Relaxed surfaces of Zr3SiO8 (I-42m)

Miller indices refer to the conventional cell with roughly a = 5.0 Å, c = 10.5 Å. A slab's termination, or an adsorbate's site, needn't be the most stable one. Unless it was free, the lattice is the bulk crystal's, which may come from another functional.

A (105) slab (48 O, 6 Si and 18 Zr atoms), relaxed in r2SCAN with the first 27 atoms held:
72
Lattice="4.9663 0 0 -2.4832 13.4715 0 0 0 26.7581" pbc="T T F"
O 1.543 5.838 11.354
O 0.998 3.289 11.549
Zr 2.483 7.62 11.61
O 1.485 11.502 11.86
O 3.423 4.105 12.084
O 0.94 8.846 12.1
Zr 0 13.211 12.092
O 3.968 1.449 12.324
Zr 0 5.331 12.574
O -1.485 9.663 12.635
O -0.94 7.113 12.83
Si 2.483 10.923 13.056
O 1.543 1.261 13.282
Zr 2.483 3.043 13.537
O -1.485 12.183 13.477
O 1.485 6.925 13.787
O 0.94 4.269 14.027
Zr 0 8.634 14.019
O 0.94 12.999 14.011
O 1.485 10.343 14.251
Zr 0 0.754 14.501
O 3.481 5.086 14.562
O 4.026 2.536 14.757
Si 2.483 6.346 14.983
O -0.94 10.155 15.209
O 3.481 7.606 15.404
Zr 0 11.937 15.465
O 3.748 1.824 7.348
O -0.92 7.421 8.028
Zr -0.235 3.379 8.081
O -1.373 13.304 8.123
O 3.31 4.607 8.305
Zr 2.794 8.956 8.517
O -1.05 10.513 8.57
Zr 2.518 1.077 8.736
O 0.822 5.302 8.792
O 1.511 2.808 8.943
Si -0.021 6.657 9.173
O 1.508 10.54 9.227
Zr -2.235 12.213 9.516
O 1.133 7.839 9.569
O 3.991 2.593 9.934
O 1.037 13.335 9.999
Zr 2.417 4.425 10.099
O -1.426 8.737 10.31
O -1.042 6.147 10.397
Zr 0.147 10.039 10.618
O 1.053 0.779 10.708
O -0.912 11.723 10.941
Si 0.035 2.02 11.156
O 1.428 2.195 15.703
O 0.968 8.354 15.945
O -1.599 13.048 15.898
Zr -0.064 4.005 16.039
O 1.526 5.767 16.224
Zr 2.584 9.393 16.507
O 3.516 0.524 16.624
O 1.516 11.315 16.795
Si 2.406 1.768 16.973
O -0.922 5.633 17.241
O 3.322 3.078 17.32
Zr 0.132 7.41 17.563
O 0.868 3.745 17.778
O -0.838 11.462 17.791
Zr -2.304 13.055 17.825
O -1.508 8.431 17.929
O 1.464 1.06 18.135
Zr 2.296 4.996 18.06
Si 0.665 10.985 18.259
O 0.985 9.432 18.354
O 1.295 6.456 18.882
O 1.426 12.108 19.15

A (001) slab (24 O, 3 Si and 9 Zr atoms), relaxed in r2SCAN with the first 16 atoms held:
36
Lattice="4.9663 0 0 0 4.9663 0 0 0 29.8732" pbc="T T F"
O 4.026 0.94 11.918
O 0.94 4.026 11.918
O 1.485 1.485 12.728
O 3.481 3.481 12.728
Zr 0 0 13.605
Si 2.483 2.483 13.605
O 3.481 1.485 14.482
O 1.485 3.481 14.482
O 0.94 0.94 15.291
O 4.026 4.026 15.291
Zr 2.483 0 16.218
Zr 0 2.483 16.218
O 3.423 1.543 17.146
O 1.543 3.423 17.146
O 0.998 0.998 17.955
O 3.968 3.968 17.955
O 1.079 1.079 7.582
O 3.887 3.887 7.582
Si 0 0 8.257
Zr 2.483 2.483 8.426
O 3.944 1.023 9.141
O 1.023 3.944 9.141
O 1.56 1.56 10.116
O 3.407 3.407 10.116
Zr 2.483 0 10.997
Zr 0 2.483 10.997
Si 0 0 18.825
Zr 2.483 2.483 18.841
O 3.963 1.003 19.685
O 1.003 3.963 19.685
O 1.529 1.529 20.556
O 3.437 3.437 20.556
Zr 2.483 0 21.436
Zr 0 2.483 21.436
O 3.834 1.133 22.394
O 1.133 3.834 22.394
